Relaxed structures from a DFT study of a free-standing 0.44 nm thick (112) film of NbP (I41md); 4 atomic layers, unlike faces with the top one Nb-terminated

They can include metastable forms, forms that only their symmetry keeps from distorting, and reference structures, such as a clean host or a free molecule. Many lattices were held, and may come from another functional.

A film (4 Nb and 4 P atoms), relaxed in PBEsol:
8
Lattice="4.7377 0 0 0 6.2069 0 0 0 17.6" pbc="T T F"
P 0.085 0.006 7.308
P 3.468 3.109 7.308
Nb 2.495 0.959 8.17
Nb 1.058 4.062 8.17
Nb 3.563 3.058 9.727
Nb 4.729 6.162 9.727
P 1.172 2.211 9.995
P 2.382 5.314 9.995

A film (4 Nb and 4 P atoms), relaxed in r2SCAN:
8
Lattice="4.7377 0 0 0 6.2069 0 0 0 17.6" pbc="T T F"
P 0.117 0.014 7.29
P 3.437 3.117 7.29
Nb 2.516 0.961 8.159
Nb 1.037 4.064 8.159
Nb 3.55 3.047 9.727
Nb 0.003 6.151 9.727
P 1.159 2.212 10.025
P 2.394 5.315 10.025
